Relaxed structures from a DFT study of a regular Si-O bond near the interface of amorphous SiO2 on amorphous InGaZnO4

They can include metastable forms and reference structures, such as a clean host or a free molecule. Learned potentials proposed many of the starting structures, and made any amorphous part.

A reaction's end (Ga20H2In20O150Si35Zn20), relaxed in r2SCAN:
247
Lattice="11 0 0 0 11 0 0 0 26.3236" pbc="T T T"
O 9.799 0.54 0.007
O 7.65 9.951 0.149
O 4.769 10.296 0.09
O 6.767 1.876 0.408
O 1.584 7.474 0.52
Zn 8.907 2.082 0.552
O 4.681 3.726 0.587
Zn 0.464 5.796 0.576
Ga 6.319 0.141 0.741
O 2.177 2.514 0.745
O 2.106 10.431 0.825
In 5.443 5.788 0.937
O 9.561 6.046 0.994
O 6.694 7.459 1.134
O 10.056 9.094 1.103
In 8.689 7.634 1.884
Ga 0.975 8.759 1.878
Zn 3.022 3.887 1.982
In 1.927 1.019 2.224
O 9.074 3.121 2.169
O 1.059 4.737 2.192
H 9.551 10.736 2.291
H 9.12 0.297 2.519
O 6.11 10.793 2.511
O 4.316 5.404 2.673
Zn 4.667 9.392 2.724
O 2.733 8.473 2.832
Ga 10.691 3.612 2.861
O 10.959 7.521 3.061
O 6.017 2.853 3.194
O 0.759 10.264 3.152
O 0.457 2.019 3.345
O 3.536 10.941 3.321
Zn 7.87 2.505 3.518
O 3.151 2.551 3.458
Zn 3.667 6.992 3.731
O 8.189 8.595 3.664
Ga 5.567 4.526 3.801
O 7.032 5.639 3.903
Zn 0.795 5.934 3.873
In 5.049 1.214 4.029
Zn 7.402 10.314 3.97
O 5.146 8.197 4.247
Ga 2.272 9.854 4.156
O 8.519 0.886 4.417
O 10.351 4.547 4.485
In 10.658 0.648 4.715
In 9.976 8.212 4.788
O 2.408 6.157 4.92
Zn 6.849 7.427 4.85
Ga 2.578 2.238 5.194
O 6.081 10.849 5.3
O 1.784 0.579 5.406
In 8.405 4.979 5.392
O 4.778 4.626 5.461
O 7.291 3.203 5.617
O 2.686 9.024 5.712
O 8.592 7.001 5.843
O 10.602 9.862 5.786
O 4.286 1.936 5.935
Zn 4.992 9.287 5.984
O 0.193 7.022 6.099
O 1.883 3.595 6.278
Zn 10.893 3.717 6.337
Ga 3.161 5.018 6.277
O 10.176 1.914 6.361
In 7.981 1.329 6.464
Ga 1.893 7.553 6.512
Ga 5.636 3.54 6.752
O 6.213 7.956 6.95
O 9.461 4.811 7.294
In 2.01 10.511 7.269
O 3.017 6.419 7.438
Ga 10.011 6.658 7.515
O 8.179 10.527 7.483
O 6.151 1.853 7.644
O 4.239 10.158 7.6
Ga 4.526 0.976 7.663
O 6.601 4.938 7.684
Zn 10.046 9.854 7.663
O 4.021 3.946 7.915
Ga 7.513 8.857 7.883
O 2.764 1.298 8.201
O 1.567 8.638 8.17
O 9.213 8.147 8.288
Zn 10.411 1.704 8.385
Zn 5.672 6.627 8.372
O 0.335 0.019 8.482
O 8.52 2.253 8.481
Ga 2.423 3.069 8.464
Ga 7.967 4.055 8.622
O 0.589 3.292 8.768
O 0.365 6.189 8.786
Ga 6.814 1.48 9.445
In 2.29 6.985 9.4
O 4.357 7.638 9.492
O 6.842 9.097 9.602
O 5.038 0.723 9.705
Ga 10.783 4.708 9.669
In 4.763 9.62 9.751
O 6.639 3.315 9.945
Zn 4.859 4.139 9.852
O 8.948 4.93 9.938
Zn 0.932 9.663 9.989
O 3.155 3.056 10.258
O 6.267 6.097 10.44
O 3.466 5.581 10.585
O 2.843 10.13 10.737
O 10.31 10.336 10.848
O 7.683 0.704 10.87
In 8.366 9.623 10.901
In 3.15 1.139 10.965
O 1.387 8.018 11.092
Ga 7.918 5.858 11.23
O 0.538 4.991 11.333
Ga 4.767 6.742 11.325
O 9.774 2.537 11.412
Zn 2.366 4.28 11.533
O 8.958 7.314 11.661
Ga 10.572 0.908 11.809
In 7.746 2.676 11.827
O 1.272 1.61 11.949
O 4.758 8.511 12.037
O 5.713 2.511 12.354
In 0.14 6.918 12.351
Zn 10.581 3.846 12.616
O 7.606 4.658 12.598
In 2.692 8.944 12.724
O 7.571 9.477 12.824
O 3.601 1.111 13.048
O 4.559 5.725 13.079
O 9.92 0.07 13.392
O 2.181 6.875 13.397
Si 5.103 1.538 13.536
O 2.442 4.173 13.462
Ga 5.753 9.201 13.525
O 10.227 5.509 13.642
Zn 8.509 7.901 13.554
O 5.925 0.134 13.658
Zn 7.904 0.214 13.694
O 10.404 8.405 13.684
O 1.365 10.184 13.746
In 5.945 4.224 13.897
Si 3.106 5.628 13.899
In 1.894 2.025 13.978
O 8.209 2.105 14.002
O 10.851 2.689 14.144
Si 10.829 9.903 14.127
O 6.638 7.754 14.395
O 4.07 9.21 14.501
O 5.084 2.535 14.781
Si 9.455 2.551 14.97
Si 9.749 5.455 15.186
O 8.648 6.653 15.412
O 9.073 4.03 15.527
O 6.351 5.299 15.538
O 3.415 5.639 15.487
Si 6.993 6.732 15.621
O 10.361 10.037 15.688
O 2.101 2.018 15.958
O 0.032 5.671 16.128
Si 4.041 9.681 16.069
O 9.7 1.55 16.213
O 5.371 10.577 16.269
O 2.729 10.512 16.485
O 7.887 10.749 16.463
Si 9.49 0.005 16.641
Si 3.587 5.102 17.012
O 6.637 7.408 17.041
Si 2.462 0.998 17.122
O 4.4 3.732 17.066
O 4.197 8.447 17.086
Si 6.502 0.17 17.234
O 6.31 1.77 17.38
O 2.088 4.918 17.625
Si 0.574 5.484 17.626
Si 4.961 2.509 17.929
Si 5.241 7.493 17.868
O 3.783 1.401 17.991
O 4.44 6.103 17.966
O 1.26 0.926 18.201
O 9.918 10.744 18.167
O 0.563 6.969 18.279
O 10.583 4.521 18.481
O 6.45 10.524 18.721
Si 10.916 0.69 19.032
O 10.069 2.046 19.282
O 5.711 8.068 19.318
O 5.355 3.053 19.413
O 2.594 8.098 19.588
Si 1.16 7.354 19.715
Si 10.336 3.555 19.753
Si 5.847 9.595 19.89
O 4.323 9.96 20.322
O 0.276 0.004 20.441
O 3.116 3.938 20.446
O 0.163 8.363 20.491
O 1.376 6.002 20.566
O 0.646 3.499 20.685
Si 4.703 3.811 20.663
O 9.107 4.083 20.692
O 5.231 5.338 20.834
Si 3.321 8.814 20.855
Si 1.781 4.541 21.097
O 6.703 9.754 21.244
Si 0.6 9.697 21.314
O 4.037 7.644 21.735
O 2.168 9.561 21.708
O 4.992 2.992 22.027
Si 4.998 6.382 22.045
Si 8.832 3.918 22.278
O 6.468 6.925 22.382
O 7.572 2.953 22.537
O 1.929 4.685 22.696
O 8.881 7.968 22.726
O 10.802 9.786 22.695
Si 6.726 10.324 22.778
O 6.06 0.795 22.89
Si 6.124 2.394 23.005
O 10.181 3.41 23.005
O 8.513 5.353 23.015
O 8.31 10.534 23.1
Si 7.84 6.833 23.179
O 4.38 5.542 23.314
Si 9.406 9.382 23.345
O 6.046 9.322 23.826
Si 2.934 5.047 23.894
O 5.803 2.867 24.526
Si 10.596 3.452 24.576
O 2.385 6.347 24.71
O 0.77 2.373 24.828
O 3.002 3.699 24.808
O 7.581 6.908 24.79
O 9.638 9.198 24.926
O 2.862 9.081 25.094
O 3.011 0.921 25.154
O 10.93 4.952 25.155
O 9.165 3.2 25.338
Si 2.271 2.373 25.448
In 8.72 5.283 25.63
In 6.206 8.431 25.63
Si 2.783 7.562 25.708
Si 3.173 10.47 25.919
Si 5.983 3.193 26.101
O 4.335 7.258 26.189
O 6.903 4.542 26.317
Si 9.338 10.039 26.277

A reaction's end (Ga20H2In20O150Si35Zn20), relaxed in r2SCAN:
247
Lattice="11 0 0 0 11 0 0 0 26.3236" pbc="T T T"
O 4.527 10.319 0.112
Si 9.624 9.951 0.26
O 6.584 2.053 0.461
O 4.552 3.928 0.523
O 9.716 0.487 0.574
Zn 8.772 2.098 0.644
O 1.715 7.323 0.587
Ga 6 0.34 0.655
O 2.224 2.451 0.739
Zn 0.401 5.832 0.683
O 1.953 10.404 0.822
In 5.373 5.952 0.947
H 8.309 9.441 0.852
O 9.481 6.136 1.02
O 6.509 7.717 1.129
O 10.51 8.924 1.119
In 8.595 7.764 1.784
Ga 1.168 8.685 1.949
Zn 3.016 3.899 1.969
In 1.936 0.991 2.239
O 9.066 3.229 2.184
O 1.072 4.695 2.199
O 6.162 10.792 2.377
O 4.358 5.455 2.708
Zn 4.784 9.358 2.651
O 2.91 8.491 2.825
Ga 10.71 3.582 2.885
O 6.046 2.867 3.175
O 0.213 7.456 3.155
O 0.861 10.238 3.234
O 0.481 1.998 3.346
O 3.623 10.953 3.281
Zn 7.908 2.513 3.524
O 3.174 2.566 3.455
O 8.291 8.603 3.64
Ga 5.61 4.542 3.788
Zn 3.767 7.025 3.824
Zn 7.492 10.338 3.809
O 7.076 5.647 3.921
In 5.099 1.228 4.016
Zn 0.899 5.843 3.952
Ga 2.401 9.873 4.183
O 8.639 0.849 4.253
O 5.26 8.247 4.269
O 10.416 4.504 4.524
In 10.729 0.583 4.693
In 10.095 8.164 4.746
Zn 6.944 7.438 4.867
O 2.516 6.133 4.969
Ga 2.631 2.237 5.197
O 6.24 10.896 5.235
O 1.863 0.568 5.422
In 8.46 4.964 5.386
O 4.838 4.584 5.462
O 7.371 3.154 5.579
O 2.766 8.996 5.718
O 8.68 6.992 5.823
O 10.629 9.821 5.795
O 4.336 1.908 5.931
Zn 5.125 9.331 5.981
O 0.275 6.982 6.12
O 10.19 1.848 6.337
O 1.931 3.572 6.309
Ga 3.244 4.984 6.324
In 8.004 1.235 6.368
Zn 10.921 3.653 6.357
Ga 1.976 7.522 6.52
Ga 5.711 3.503 6.735
O 6.278 7.942 6.957
O 9.501 4.788 7.296
In 2.074 10.486 7.27
O 3.108 6.402 7.473
Ga 10.071 6.637 7.509
O 8.217 10.512 7.512
O 6.212 1.825 7.614
O 4.321 10.162 7.577
Ga 4.571 0.984 7.691
O 6.651 4.917 7.655
Zn 10.092 9.82 7.656
O 4.072 3.905 7.915
Ga 7.572 8.828 7.908
O 2.804 1.276 8.227
O 1.628 8.619 8.167
O 9.267 8.116 8.302
Zn 10.426 1.657 8.364
Zn 5.674 6.612 8.352
O 8.558 2.229 8.468
Ga 2.444 3.052 8.453
O 0.384 10.993 8.47
Ga 8.015 4.036 8.602
O 0.605 3.26 8.762
O 0.412 6.158 8.792
Ga 6.897 1.46 9.413
In 2.318 6.98 9.412
O 4.388 7.645 9.503
O 6.883 9.075 9.617
O 5.093 0.722 9.694
Ga 10.808 4.682 9.671
In 4.808 9.622 9.755
O 6.676 3.296 9.923
Zn 4.894 4.124 9.855
O 8.973 4.929 9.93
Zn 0.959 9.669 9.981
O 3.173 3.062 10.253
O 6.271 6.068 10.428
O 3.486 5.58 10.59
O 2.874 10.134 10.732
O 10.332 10.345 10.832
O 7.715 0.698 10.885
In 8.4 9.608 10.914
In 3.163 1.143 10.951
O 1.393 8.03 11.088
Ga 7.931 5.856 11.211
O 0.55 4.99 11.339
Ga 4.784 6.745 11.322
O 9.779 2.557 11.407
Zn 2.382 4.281 11.532
O 8.96 7.317 11.659
Ga 10.574 0.924 11.788
In 7.746 2.691 11.809
O 1.278 1.616 11.934
O 4.766 8.512 12.04
O 5.71 2.536 12.343
In 0.144 6.926 12.344
Zn 10.579 3.86 12.62
O 7.614 4.671 12.594
In 2.69 8.958 12.717
O 7.573 9.47 12.827
O 3.6 1.129 13.04
O 4.561 5.738 13.088
O 9.918 0.084 13.368
O 2.178 6.886 13.385
Si 5.103 1.555 13.523
O 2.445 4.183 13.463
Ga 5.747 9.216 13.523
O 5.923 0.148 13.62
Zn 7.902 0.232 13.629
O 10.23 5.525 13.647
Zn 8.502 7.896 13.562
O 10.398 8.417 13.672
O 1.356 10.195 13.75
In 5.95 4.236 13.892
Si 3.101 5.641 13.896
In 1.886 2.031 13.965
O 8.199 2.116 13.987
O 10.842 2.697 14.143
Si 10.815 9.917 14.117
O 6.612 7.775 14.41
O 4.048 9.233 14.49
O 5.092 2.544 14.775
Si 9.441 2.56 14.96
Si 9.729 5.469 15.182
O 8.623 6.665 15.397
O 9.056 4.041 15.515
O 6.329 5.312 15.542
O 3.378 5.675 15.491
Si 6.968 6.746 15.625
O 10.316 10.052 15.672
O 2.086 2.037 15.946
O 10.99 5.702 16.15
Si 4.013 9.717 16.054
O 9.672 1.563 16.208
O 5.33 10.638 16.22
O 2.697 10.531 16.494
O 7.85 10.768 16.486
Si 9.456 0.019 16.636
Si 3.541 5.141 17.015
Si 2.432 1.024 17.119
O 4.345 3.764 17.061
O 6.62 7.414 17.054
O 4.196 8.493 17.082
Si 6.451 0.213 17.208
O 6.278 1.815 17.361
O 2.044 4.974 17.641
Si 0.522 5.518 17.65
Si 4.926 2.544 17.914
Si 5.219 7.52 17.866
O 3.755 1.428 17.989
O 4.402 6.139 17.967
O 1.224 0.979 18.197
O 9.902 10.76 18.159
O 0.483 7.001 18.314
O 10.542 4.535 18.498
O 6.324 10.565 18.687
Si 10.886 0.713 19.03
O 10.012 2.055 19.301
O 5.67 8.099 19.322
O 5.33 3.09 19.396
O 2.513 8.119 19.639
Si 10.294 3.565 19.769
Si 1.074 7.377 19.755
Si 5.778 9.631 19.874
O 0.267 0.014 20.429
O 3.085 4.011 20.38
O 4.269 9.951 20.396
Si 4.664 3.85 20.636
O 1.278 6.01 20.583
O 0.079 8.376 20.554
O 0.621 3.48 20.675
O 9.093 4.123 20.734
O 5.225 5.359 20.845
Si 3.251 8.81 20.915
Si 1.738 4.548 21.066
O 6.711 9.861 21.173
Si 0.526 9.725 21.35
O 3.976 7.619 21.76
O 2.088 9.548 21.773
O 4.909 3.011 21.999
Si 4.968 6.381 22.071
Si 8.782 3.97 22.315
O 6.44 6.933 22.415
O 7.49 3.035 22.537
O 1.898 4.643 22.66
O 10.675 9.905 22.7
Si 6.588 10.352 22.721
O 6.001 0.855 22.906
O 8.854 8.033 22.878
Si 6.045 2.461 22.998
O 10.1 3.418 23.069
O 8.488 5.405 23.084
O 4.343 5.507 23.317
Si 7.793 6.881 23.254
O 8.139 10.531 23.252
Si 9.345 9.471 23.465
O 5.784 9.313 23.63
Si 2.886 5 23.868
O 5.723 2.96 24.514
O 2.295 6.302 24.645
Si 10.476 3.439 24.653
O 2.903 3.632 24.758
O 0.63 2.352 24.933
O 7.504 6.991 24.854
O 9.671 9.435 25.044
H 7.374 10.873 24.989
O 2.814 0.856 25.074
O 2.684 9.038 25.067
O 10.81 4.933 25.246
Si 2.174 2.333 25.443
O 9.037 3.158 25.389
In 6.014 8.552 25.509
Si 2.726 7.501 25.644
In 8.663 5.308 25.673
O 7.107 10.441 25.815
Si 2.967 10.434 25.887
O 4.315 7.26 25.992
Si 5.863 3.354 26.084
O 6.81 4.677 26.317

A reaction's end (Ga20H2In20O150Si35Zn20), relaxed in r2SCAN:
247
Lattice="11 0 0 0 11 0 0 0 26.3236" pbc="T T T"
O 4.809 10.318 0.048
Si 9.319 10.055 0.075
O 7.634 9.96 0.197
O 9.783 0.539 0.321
O 6.773 1.9 0.42
O 1.557 7.521 0.515
Zn 8.893 2.142 0.602
O 4.681 3.739 0.592
Zn 0.458 5.821 0.597
Ga 6.317 0.171 0.751
O 2.178 2.568 0.76
O 2.186 10.495 0.84
In 5.415 5.798 0.923
O 9.551 6.048 0.997
O 6.652 7.47 1.154
O 10.015 9.055 1.177
In 8.637 7.591 1.911
Ga 0.925 8.73 1.926
Zn 3.006 3.92 2.014
In 1.942 1.043 2.222
O 9.07 3.223 2.183
O 1.065 4.769 2.21
O 6.072 10.795 2.51
O 4.317 5.418 2.683
Zn 4.633 9.393 2.723
O 2.723 8.473 2.842
Ga 10.704 3.631 2.873
O 10.964 7.492 3.099
O 0.753 10.267 3.138
O 6.019 2.853 3.175
O 0.468 2.034 3.334
O 3.537 10.944 3.364
Zn 7.877 2.496 3.476
O 3.159 2.559 3.464
O 8.169 8.555 3.689
Ga 5.569 4.521 3.795
Zn 3.675 7.005 3.754
O 7.029 5.638 3.925
Zn 0.802 5.925 3.929
Zn 7.421 10.297 3.883
In 5.062 1.219 4.033
O 8.572 0.837 4.238
Ga 2.257 9.858 4.164
O 5.148 8.229 4.271
O 10.366 4.538 4.513
In 10.657 0.625 4.663
In 9.965 8.189 4.806
O 2.433 6.144 4.94
Zn 6.841 7.409 4.891
Ga 2.575 2.222 5.191
O 6.184 10.895 5.301
O 1.762 0.573 5.405
In 8.405 4.944 5.398
O 4.78 4.591 5.458
O 7.297 3.153 5.586
O 2.659 9.017 5.715
O 10.584 9.854 5.773
O 4.276 1.901 5.934
O 8.604 6.964 5.869
Zn 5.044 9.32 5.983
O 0.205 7.004 6.105
O 10.122 1.87 6.317
O 1.88 3.572 6.287
Zn 10.882 3.664 6.341
Ga 3.172 4.993 6.293
In 7.938 1.242 6.369
Ga 1.905 7.535 6.522
Ga 5.645 3.509 6.744
O 6.225 7.941 6.949
O 9.462 4.776 7.299
In 2.009 10.494 7.262
O 3.031 6.4 7.451
Ga 10.013 6.628 7.511
O 8.179 10.507 7.488
O 6.151 1.831 7.624
O 4.255 10.147 7.58
Ga 4.522 0.968 7.682
O 6.608 4.914 7.661
Zn 10.049 9.834 7.652
O 4.019 3.914 7.911
Ga 7.527 8.829 7.895
O 2.757 1.272 8.21
O 1.577 8.623 8.181
Zn 10.376 1.667 8.349
O 9.228 8.126 8.293
Zn 5.668 6.605 8.369
O 0.332 0.003 8.469
O 8.506 2.223 8.46
Ga 2.408 3.045 8.455
Ga 7.971 4.027 8.608
O 0.57 3.256 8.753
O 0.37 6.158 8.781
Ga 6.841 1.46 9.414
In 2.289 6.966 9.406
O 4.358 7.626 9.494
O 6.847 9.074 9.606
O 5.046 0.708 9.693
Ga 10.779 4.678 9.663
In 4.768 9.606 9.749
Zn 4.853 4.109 9.85
O 6.636 3.293 9.93
O 8.945 4.91 9.931
Zn 0.932 9.649 9.982
O 3.141 3.041 10.251
O 6.267 6.081 10.43
O 3.47 5.563 10.585
O 2.847 10.117 10.736
O 10.314 10.325 10.845
O 7.682 0.687 10.862
In 8.369 9.611 10.905
In 3.145 1.126 10.965
O 1.384 8.006 11.092
Ga 7.919 5.842 11.22
O 0.533 4.974 11.328
Ga 4.769 6.728 11.322
O 9.765 2.525 11.409
Zn 2.361 4.266 11.533
O 8.954 7.3 11.66
Ga 10.568 0.899 11.805
In 7.734 2.66 11.813
O 1.268 1.6 11.951
O 4.758 8.497 12.038
O 5.703 2.506 12.348
In 0.136 6.907 12.348
Zn 10.566 3.838 12.611
O 7.604 4.644 12.589
In 2.689 8.934 12.723
O 7.57 9.466 12.826
O 3.595 1.106 13.05
O 4.561 5.717 13.079
O 9.917 0.061 13.39
O 2.179 6.865 13.393
Si 5.099 1.532 13.532
O 2.444 4.164 13.462
Ga 5.749 9.194 13.524
O 5.921 0.128 13.648
O 10.222 5.502 13.64
Zn 8.504 7.888 13.554
Zn 7.901 0.205 13.693
O 10.399 8.395 13.684
O 1.361 10.171 13.748
In 5.949 4.216 13.896
Si 3.106 5.62 13.896
In 1.888 2.021 13.98
O 8.203 2.097 13.996
O 10.844 2.686 14.14
Si 10.824 9.894 14.127
O 6.632 7.752 14.402
O 4.065 9.212 14.499
O 5.087 2.527 14.78
Si 9.448 2.546 14.964
Si 9.742 5.448 15.184
O 8.643 6.647 15.412
O 9.062 4.024 15.521
O 6.346 5.294 15.537
O 3.409 5.638 15.486
Si 6.988 6.727 15.625
O 10.352 10.033 15.689
O 2.089 2.014 15.962
O 0.024 5.658 16.128
Si 4.036 9.686 16.067
O 9.697 1.549 16.208
O 5.362 10.588 16.266
O 2.724 10.513 16.492
O 7.879 10.754 16.457
Si 9.482 0.006 16.638
Si 3.58 5.103 17.011
O 6.633 7.399 17.049
Si 2.454 0.999 17.129
O 4.398 3.735 17.064
O 4.199 8.45 17.081
Si 6.495 0.176 17.231
O 6.304 1.775 17.385
O 2.082 4.911 17.624
Si 0.57 5.482 17.626
Si 4.955 2.514 17.934
Si 5.235 7.495 17.87
O 3.775 1.409 17.996
O 4.427 6.108 17.968
O 1.253 0.925 18.212
O 9.905 10.757 18.168
O 0.57 6.974 18.264
O 10.578 4.534 18.495
O 6.445 10.527 18.716
Si 10.902 0.698 19.038
O 10.065 2.06 19.294
O 5.699 8.078 19.32
O 5.349 3.066 19.415
O 2.59 8.118 19.58
Si 1.161 7.361 19.701
Si 10.331 3.569 19.769
Si 5.839 9.605 19.89
O 4.315 9.98 20.32
O 0.245 0.005 20.448
O 3.111 3.935 20.458
O 0.151 8.36 20.475
O 1.387 6.012 20.551
O 0.641 3.515 20.702
Si 4.7 3.827 20.667
O 9.106 4.102 20.712
O 5.214 5.359 20.831
Si 3.309 8.835 20.849
Si 1.781 4.555 21.103
O 6.697 9.766 21.242
Si 0.575 9.691 21.308
O 4.037 7.672 21.729
O 2.147 9.57 21.701
O 5.004 3.019 22.033
Si 4.997 6.41 22.039
Si 8.832 3.937 22.3
O 6.474 6.939 22.371
O 7.581 2.961 22.558
O 1.93 4.721 22.7
O 10.779 9.757 22.69
O 8.872 7.988 22.81
Si 6.724 10.339 22.776
O 6.051 0.807 22.886
Si 6.127 2.406 23.011
O 10.187 3.438 23.023
O 8.502 5.368 23.05
O 8.307 10.566 23.096
Si 7.817 6.849 23.214
O 4.38 5.587 23.318
Si 9.392 9.416 23.395
O 6.064 9.327 23.824
Si 2.929 5.111 23.896
O 5.802 2.873 24.533
H 0.881 10.583 24.525
Si 10.614 3.483 24.592
O 2.368 6.421 24.689
O 0.808 2.426 24.837
O 3.011 3.781 24.832
O 7.537 6.912 24.82
H 0.623 0.063 25.023
O 9.625 9.315 24.984
O 2.879 9.135 25.097
O 3.092 1.009 25.175
O 10.926 4.987 25.166
O 9.192 3.196 25.357
Si 2.31 2.44 25.467
In 8.716 5.288 25.63
In 6.179 8.463 25.649
Si 2.765 7.619 25.71
Si 3.208 10.532 25.911
Si 5.983 3.209 26.105
O 4.308 7.287 26.202
O 6.903 4.554 26.32

A reaction's end (Ga20H2In20O150Si35Zn20), relaxed in r2SCAN:
247
Lattice="11 0 0 0 11 0 0 0 26.3236" pbc="T T T"
O 4.507 10.115 0.08
O 6.902 4.442 0.23
Si 10.005 10.475 0.285
O 6.339 1.833 0.354
O 4.536 3.947 0.471
H 8.688 0.193 0.642
O 1.571 7.307 0.568
Ga 5.966 0.126 0.651
O 10.895 0.76 0.673
Zn 9.294 1.973 0.699
O 2.295 2.37 0.674
Zn 0.381 5.722 0.666
O 1.945 10.113 0.77
In 5.473 5.841 1.039
O 9.494 6.148 0.963
O 6.585 7.604 1.122
O 10.181 9.151 1.19
In 8.601 7.778 1.728
Zn 3.035 3.827 1.935
Ga 1.071 8.64 1.942
In 1.656 0.859 2.004
O 9.197 3.109 2.203
O 1.087 4.667 2.197
O 6.029 10.725 2.417
O 4.328 5.439 2.722
Zn 4.597 9.382 2.683
O 2.789 8.469 2.877
Ga 10.786 3.563 2.978
O 6.054 2.845 3.129
O 0.053 7.443 3.069
O 3.433 0.033 3.186
O 0.738 10.21 3.196
O 0.652 2.028 3.483
Zn 7.882 2.484 3.459
O 3.32 2.743 3.534
O 8.224 8.618 3.574
Ga 5.528 4.472 3.809
Zn 3.723 7 3.813
Zn 7.393 10.327 3.82
O 7.008 5.596 3.885
Zn 0.842 5.889 3.932
In 4.987 1.251 3.957
O 8.605 0.827 4.208
Ga 2.291 9.937 4.188
O 5.189 8.251 4.259
O 10.387 4.525 4.539
In 10.678 0.596 4.717
In 9.998 8.179 4.722
Zn 6.874 7.412 4.776
O 2.448 6.135 4.96
Ga 2.538 2.241 5.113
O 6.152 10.933 5.216
O 1.811 0.547 5.426
In 8.394 4.963 5.374
O 4.807 4.621 5.493
O 7.308 3.155 5.572
O 2.704 9.013 5.699
O 8.589 6.999 5.761
O 10.605 9.808 5.767
O 4.247 1.893 5.922
Zn 5.073 9.325 5.972
O 0.209 7.004 6.088
In 7.924 1.242 6.343
O 10.114 1.865 6.326
O 1.874 3.555 6.304
Ga 3.18 4.971 6.312
Zn 10.876 3.664 6.392
Ga 1.922 7.529 6.496
Ga 5.657 3.512 6.746
O 6.222 7.947 6.951
O 9.444 4.808 7.28
In 2.038 10.48 7.278
O 8.192 10.496 7.429
O 3.038 6.396 7.454
Ga 10.048 6.632 7.508
Ga 4.509 0.992 7.639
O 6.153 1.831 7.615
Zn 10.061 9.806 7.628
O 4.282 10.163 7.573
O 6.608 4.921 7.663
O 4.016 3.899 7.911
Ga 7.53 8.832 7.872
O 1.577 8.613 8.161
O 2.76 1.258 8.254
O 9.223 8.109 8.269
Zn 10.355 1.643 8.359
Ga 2.389 3.036 8.435
Zn 5.665 6.623 8.357
O 8.498 2.234 8.466
O 0.329 10.989 8.453
Ga 7.972 4.044 8.604
O 0.545 3.253 8.739
O 0.382 6.145 8.782
Ga 6.829 1.482 9.423
In 2.296 6.977 9.4
O 4.359 7.654 9.497
O 6.864 9.12 9.585
O 5.05 0.731 9.704
Ga 10.781 4.673 9.679
In 4.779 9.633 9.738
Zn 4.835 4.12 9.837
O 6.626 3.318 9.926
O 8.947 4.921 9.931
Zn 0.933 9.668 9.982
O 3.115 3.068 10.242
O 6.282 6.128 10.421
O 3.487 5.582 10.585
O 2.845 10.136 10.732
O 10.315 10.36 10.835
O 7.689 0.725 10.878
In 3.148 1.147 10.942
In 8.376 9.639 10.89
O 1.382 8.025 11.08
Ga 7.927 5.879 11.209
O 0.537 4.994 11.336
Ga 4.78 6.76 11.315
O 9.776 2.565 11.411
Zn 2.371 4.295 11.536
O 8.967 7.331 11.652
Ga 10.572 0.933 11.798
In 7.741 2.717 11.798
O 1.273 1.621 11.946
O 4.76 8.527 12.045
In 0.139 6.933 12.345
O 5.716 2.552 12.351
Zn 10.573 3.867 12.63
O 7.61 4.691 12.59
In 2.692 8.967 12.717
O 7.565 9.492 12.804
O 3.605 1.145 13.033
O 4.57 5.755 13.082
O 9.919 0.092 13.377
O 2.184 6.902 13.388
Si 5.106 1.571 13.526
O 2.451 4.205 13.466
Zn 8.503 7.923 13.546
Ga 5.751 9.231 13.526
O 5.927 0.165 13.64
Zn 7.903 0.256 13.604
O 10.229 5.534 13.651
O 10.396 8.424 13.675
O 1.359 10.196 13.753
In 5.958 4.255 13.9
Si 3.115 5.662 13.896
In 1.899 2.053 13.964
O 8.208 2.135 13.989
Si 10.819 9.923 14.121
O 10.85 2.704 14.151
O 6.647 7.804 14.418
O 4.07 9.249 14.512
O 5.093 2.563 14.778
Si 9.448 2.569 14.969
Si 9.746 5.481 15.193
O 8.647 6.678 15.426
O 9.075 4.051 15.53
O 6.345 5.343 15.543
O 3.417 5.698 15.488
Si 6.994 6.773 15.637
O 10.327 10.055 15.677
O 2.135 2.082 15.941
O 0.026 5.708 16.14
Si 4.045 9.739 16.074
O 9.677 1.565 16.213
O 5.37 10.643 16.263
O 2.735 10.574 16.497
O 7.879 10.755 16.562
Si 9.482 0.021 16.655
Si 3.595 5.167 17.012
Si 2.48 1.07 17.114
O 4.415 3.799 17.061
O 6.639 7.449 17.063
O 4.206 8.521 17.115
Si 6.481 0.223 17.261
O 6.324 1.83 17.38
O 2.098 4.981 17.628
Si 0.575 5.515 17.633
Si 4.978 2.577 17.922
Si 5.245 7.556 17.889
O 3.797 1.472 17.994
O 4.438 6.167 17.98
O 1.271 1.034 18.187
O 9.973 10.762 18.165
O 0.532 6.988 18.318
O 10.612 4.514 18.474
O 6.332 10.611 18.76
Si 10.95 0.725 19.027
O 10.062 2.051 19.322
O 5.703 8.135 19.348
O 5.382 3.131 19.403
O 2.543 8.099 19.677
Si 10.366 3.565 19.758
Si 1.095 7.37 19.767
Si 5.793 9.658 19.936
O 0.366 0.016 20.41
O 3.154 4.112 20.366
O 4.274 9.953 20.45
O 0.084 8.381 20.532
Si 4.723 3.893 20.644
O 1.266 6.021 20.634
O 0.695 3.48 20.669
O 9.159 4.151 20.693
O 5.337 5.378 20.897
Si 3.27 8.793 20.957
Si 1.791 4.567 21.078
Si 0.542 9.72 21.335
O 6.706 9.883 21.26
O 4.025 7.615 21.794
O 2.084 9.5 21.816
O 4.92 3.03 22.002
Si 5.046 6.403 22.114
Si 8.809 3.991 22.261
O 7.509 3.064 22.453
O 6.506 7.013 22.466
O 10.629 9.935 22.633
O 1.98 4.625 22.671
Si 6.57 10.379 22.813
O 6.01 0.897 22.961
Si 6.082 2.506 22.995
O 10.095 3.388 23.032
O 8.556 5.432 23.018
O 8.916 8.063 23.267
O 4.408 5.527 23.358
Si 7.835 6.856 23.351
O 8.108 10.536 23.387
Si 9.401 9.591 23.579
O 5.748 9.361 23.728
Si 2.994 4.878 23.887
O 5.842 3.105 24.483
O 3.055 3.431 24.649
Si 10.513 3.356 24.597
O 0.73 2.327 24.791
O 2.345 6.054 24.811
O 7.397 6.753 24.913
O 2.705 8.835 24.993
O 2.78 0.67 25.075
O 9.92 9.94 25.083
O 10.764 4.842 25.243
H 7.524 10.416 25.283
Si 2.24 2.207 25.376
O 9.132 2.942 25.396
In 5.916 8.362 25.513
In 8.643 5.129 25.747
Si 2.703 7.352 25.709
Si 2.96 10.226 25.836
Si 5.841 3.253 26.106
O 7.177 9.996 26.089
O 4.268 7.15 26.165
